Relaxed crystal structures

K3HoSi2O7 (P63/mcm), relaxed in PBE0:
{"group": "P6_3/mcm", "cell": {"a": 9.839, "c": 14.332}, "sites": [["K", "2b", 0, 0, 0], ["K", "4c", "1/3", "2/3", 0.25], ["K", "12k", 0.3319, 0, 0.0911], ["Ho", "2a", 0, 0, 0.25], ["Ho", "4d", "1/3", "2/3", 0], ["Si", "12k", 0.3417, 0, 0.6428], ["O", "6g", 0.5922, 0, 0.25], ["O", "12k", 0.1773, 0, 0.6481], ["O", "24l", 0.1555, 0.4774, 0.5915]]}

K2Cd2Si2O7 (P-31m), relaxed in PBE0:
{"group": "P-31m", "cell": {"a": 5.359, "c": 6.841}, "sites": [["K", "2c", "1/3", "2/3", 0], ["Cd", "2d", "1/3", "2/3", 0.5], ["Si", "2e", 0, 0, 0.2445], ["O", "1a", 0, 0, 0], ["O", "6k", 0.2947, 0, 0.3026]]}

K2Ga4O7 (P-31m), relaxed in PBE0:
{"group": "P-31m", "cell": {"a": 5.127, "c": 6.808}, "sites": [["K", "2c", "1/3", "2/3", 0], ["Ga", "2d", "1/3", "2/3", 0.5], ["Ga", "2e", 0, 0, 0.2708], ["O", "1a", 0, 0, 0], ["O", "6k", 0.3511, 0, 0.3378]]}

K2Ga4O7 (C2221), relaxed in PBE0:
{"group": "C222_1", "cell": {"a": 5.193, "b": 10.104, "c": 14.826}, "sites": [["K", "4a", 0.8751, 0, 0], ["K", "4b", 0, 0.0557, 0.25], ["Ga", "8c", 0.4249, 0.2162, 0.0697], ["Ga", "8c", 0.9128, 0.3809, 0.1402], ["O", "8c", 0.0784, 0.2739, 0.0498], ["O", "8c", 0.569, 0.3574, 0.1235], ["O", "8c", 0.4812, 0.0558, 0.1174], ["O", "4b", 0, 0.3202, 0.25]]}

K2Cd2Ge2O7 (P-31m), relaxed in PBE0:
{"group": "P-31m", "cell": {"a": 5.489, "c": 7.024}, "sites": [["K", "2c", "1/3", "2/3", 0], ["Cd", "2d", "1/3", "2/3", 0.5], ["Ge", "2e", 0, 0, 0.2546], ["O", "1a", 0, 0, 0], ["O", "6k", 0.3114, 0, 0.3077]]}

K2Cd2Ge2O7 (C2221), relaxed in PBE0:
{"group": "C222_1", "cell": {"a": 5.673, "b": 10.312, "c": 14.815}, "sites": [["K", "4a", 0.9101, 0, 0], ["K", "4b", 0, 0.0447, 0.25], ["Cd", "8c", 0.4702, 0.2091, 0.082], ["Ge", "8c", 0.9608, 0.3793, 0.1416], ["O", "8c", 0.1033, 0.2742, 0.0643], ["O", "8c", 0.6609, 0.383, 0.1203], ["O", "8c", 0.5923, 0.0316, 0.1375], ["O", "4b", 0, 0.3069, 0.25]]}

K3ScSi2O7 (P63/mmc), relaxed in PBE0:
{"group": "P6_3/mmc", "cell": {"a": 5.619, "c": 13.708}, "sites": [["K", "2b", 0, 0, 0.25], ["K", "4f", "1/3", "2/3", 0.5917], ["Sc", "2a", 0, 0, 0], ["Si", "4f", "1/3", "2/3", 0.1292], ["O", "2c", "1/3", "2/3", 0.25], ["O", "12k", 0.1752, 0.3504, 0.0922]]}

K2B4O7 (P-1), relaxed in PBE0:
{"group": "P-1", "cell": {"a": 6.508, "b": 9.697, "c": 10.436, "alpha": 89.15, "beta": 77.39, "gamma": 78.95}, "sites": [["K", "2i", 0.1413, 0.1226, 0.0389], ["K", "2i", 0.1625, 0.519, 0.1249], ["K", "2i", 0.2558, 0.998, 0.4078], ["K", "2i", 0.2874, 0.6256, 0.5011], ["B", "2i", 0.051, 0.1538, 0.7304], ["B", "2i", 0.1744, 0.2962, 0.5441], ["B", "2i", 0.3055, 0.9097, 0.7321], ["B", "2i", 0.3142, 0.3125, 0.7468], ["B", "2i", 0.3645, 0.8056, 0.1584], ["B", "2i", 0.3732, 0.5549, 0.8095], ["B", "2i", 0.3907, 0.2966, 0.314], ["B", "2i", 0.4365, 0.7729, 0.906], ["O", "2i", 0.0181, 0.2261, 0.6071], ["O", "2i", 0.1517, 0.8687, 0.1856], ["O", "2i", 0.1542, 0.2326, 0.8033], ["O", "2i", 0.1785, 0.0132, 0.6798], ["O", "2i", 0.1882, 0.3153, 0.412], ["O", "2i", 0.2686, 0.4449, 0.8263], ["O", "2i", 0.2937, 0.8968, 0.8638], ["O", "2i", 0.3046, 0.3476, 0.6085], ["O", "2i", 0.3244, 0.6514, 0.9115], ["O", "2i", 0.3592, 0.257, 0.1887], ["O", "2i", 0.4495, 0.816, 0.642], ["O", "2i", 0.4615, 0.7622, 0.2599], ["O", "2i", 0.4771, 0.4299, 0.3024], ["O", "2i", 0.4811, 0.796, 0.0327]]}

K2Cd2Si2O7 (C2221), relaxed in PBE0:
{"group": "C222_1", "cell": {"a": 5.569, "b": 10.12, "c": 14.317}, "sites": [["K", "4a", 0.9175, 0, 0], ["K", "4b", 0, 0.0448, 0.25], ["Cd", "8c", 0.4692, 0.205, 0.0819], ["Si", "8c", 0.9603, 0.3753, 0.1431], ["O", "8c", 0.0954, 0.2722, 0.071], ["O", "8c", 0.6763, 0.3767, 0.1214], ["O", "8c", 0.5806, 0.0205, 0.1357], ["O", "4b", 0, 0.3159, 0.25]]}
